Relaxed surfaces of PdK2C2 (P-3m1)

Miller indices refer to the conventional cell with roughly a = 5.1 Å, c = 5.3 Å. A slab's termination, or an adsorbate's site, needn't be the most stable one. Unless it was free, the lattice is the bulk crystal's, which may come from another functional.

A (10-10) slab (4 C, 4 K and 2 Pd atoms), relaxed in r2SCAN:
10
Lattice="5.1133 0 0 0 5.2601 0 0 0 22.9404" pbc="T T F"
K 0 3.585 7.916
Pd 2.557 0.131 9.199
C 2.557 2.13 9.215
C 2.557 3.392 9.236
K 0 1.417 10.788
K 2.557 3.843 12.152
C 0 1.868 13.704
C 0 3.13 13.725
Pd 0 5.129 13.742
K 2.557 1.675 15.025

A (10-10) slab with H added as an adsorbate (8 C, 1 H, 8 K and 4 Pd atoms, net moment 1 μB), relaxed in r2SCAN with the first 10 atoms held:
21
Lattice="5.1133 5.2601 0 -5.1133 5.2601 0 0 0 22.9404" pbc="T T F"
K 0 3.585 6.666
K 0 8.845 6.666
Pd -2.557 5.391 7.949
Pd 2.557 5.391 7.949
C -2.557 3.392 7.986
C 2.557 3.392 7.986
C -2.557 7.39 7.965
C 2.557 7.39 7.965
K 0 1.417 9.538
K 0 6.677 9.538
K 2.534 3.82 10.889
K -2.536 3.891 10.907
C -0.002 7.021 12.415
C -0.038 8.281 12.415
C 0.039 1.77 12.516
C 0.045 3.031 12.483
Pd 0.027 5.032 12.469
Pd 0.107 10.279 12.601
H -3.68 4.788 13.58
K 2.511 7.331 13.817
K -2.502 7.123 13.88

A (10-10) slab with H added as an adsorbate (8 C, 1 H, 8 K and 4 Pd atoms, net moment 1 μB), relaxed in r2SCAN with the first 10 atoms held:
21
Lattice="5.1133 5.2601 0 -5.1133 5.2601 0 0 0 22.9404" pbc="T T F"
K 0 3.585 6.666
K 0 8.845 6.666
Pd -2.557 5.391 7.949
Pd 2.557 5.391 7.949
C -2.557 3.392 7.986
C 2.557 3.392 7.986
C -2.557 7.39 7.965
C 2.557 7.39 7.965
K 0 1.417 9.538
K 0 6.677 9.538
K -2.558 3.787 10.91
K 2.558 3.783 10.912
C 0.001 1.8 12.433
C 0.001 3.061 12.432
Pd 0.001 5.058 12.464
C 0.001 7.049 12.479
C 0.002 8.31 12.515
Pd 0.009 10.318 12.646
K -2.587 6.878 13.889
K 2.59 6.887 13.883
H 0.075 10.408 14.3

A (10-10) slab with H added as an adsorbate (8 C, 1 H, 8 K and 4 Pd atoms, net moment 0.1 μB), relaxed in r2SCAN with the first 10 atoms held:
21
Lattice="5.1133 5.2601 0 -5.1133 5.2601 0 0 0 22.9404" pbc="T T F"
K 0 3.585 6.666
K 0 8.845 6.666
Pd -2.557 5.391 7.949
Pd 2.557 5.391 7.949
C -2.557 3.392 7.986
C 2.557 3.392 7.986
C -2.557 7.39 7.965
C 2.557 7.39 7.965
K 0 1.417 9.538
K 0 6.677 9.538
K -2.579 3.786 10.883
K 2.576 3.791 10.883
C -0.001 7.039 12.484
C -0.003 8.309 12.468
Pd -0.003 10.305 12.525
C -0.001 1.73 12.564
C 0 3.02 12.562
Pd 0 5.066 12.572
H 0.028 3.632 13.608
K -2.506 6.87 13.91
K 2.504 6.876 13.912

A (10-10) slab (8 C, 8 K and 4 Pd atoms), relaxed in HSE06+D4 with the first 10 atoms held:
20
Lattice="5.1133 5.2601 0 -5.1133 5.2601 0 0 0 22.9404" pbc="T T F"
K 0 3.585 6.666
K 0 8.845 6.666
Pd -2.557 5.391 7.949
Pd 2.557 5.391 7.949
C -2.557 3.392 7.986
C 2.557 3.392 7.986
C -2.557 7.39 7.965
C 2.557 7.39 7.965
K 0 1.417 9.538
K 0 6.677 9.538
K -2.557 3.84 10.89
K 2.557 3.84 10.89
C 0 1.854 12.442
C 0 7.114 12.442
C 0 3.109 12.46
Pd 0 5.111 12.483
C 0 8.369 12.46
Pd 0 10.371 12.483
K -2.557 6.919 13.756
K 2.557 6.919 13.756

A (10-10) slab with H added as an adsorbate (8 C, 1 H, 8 K and 4 Pd atoms, net moment 1 μB), relaxed in HSE06+D4 with the first 10 atoms held:
21
Lattice="5.1133 5.2601 0 -5.1133 5.2601 0 0 0 22.9404" pbc="T T F"
K 0 3.585 6.666
K 0 8.845 6.666
Pd -2.557 5.391 7.949
Pd 2.557 5.391 7.949
C -2.557 3.392 7.986
C 2.557 3.392 7.986
C -2.557 7.39 7.965
C 2.557 7.39 7.965
K 0 1.417 9.538
K 0 6.677 9.538
K -2.529 3.8 10.882
K 2.531 3.895 10.889
C 0.017 6.974 12.402
C 0.045 8.226 12.395
C -0.04 1.722 12.495
C -0.039 2.976 12.462
Pd -0.023 4.982 12.464
Pd -0.105 10.225 12.588
H 3.683 4.739 13.571
K -2.505 7.293 13.79
K 2.508 7.031 13.857

A (10-10) slab with H added as an adsorbate (8 C, 1 H, 8 K and 4 Pd atoms, net moment 1 μB), relaxed in HSE06+D4 with the first 10 atoms held:
21
Lattice="5.1133 5.2601 0 -5.1133 5.2601 0 0 0 22.9404" pbc="T T F"
K 0 3.585 6.666
K 0 8.845 6.666
Pd -2.557 5.391 7.949
Pd 2.557 5.391 7.949
C -2.557 3.392 7.986
C 2.557 3.392 7.986
C -2.557 7.39 7.965
C 2.557 7.39 7.965
K 0 1.417 9.538
K 0 6.677 9.538
K -2.555 3.789 10.9
K 2.555 3.784 10.901
C 0.002 1.808 12.417
C 0.002 3.061 12.414
Pd 0.002 5.062 12.458
C 0.001 7.058 12.462
C 0.001 8.311 12.492
Pd 0.007 10.322 12.628
K -2.588 6.87 13.872
K 2.592 6.88 13.866
H 0.073 10.408 14.277
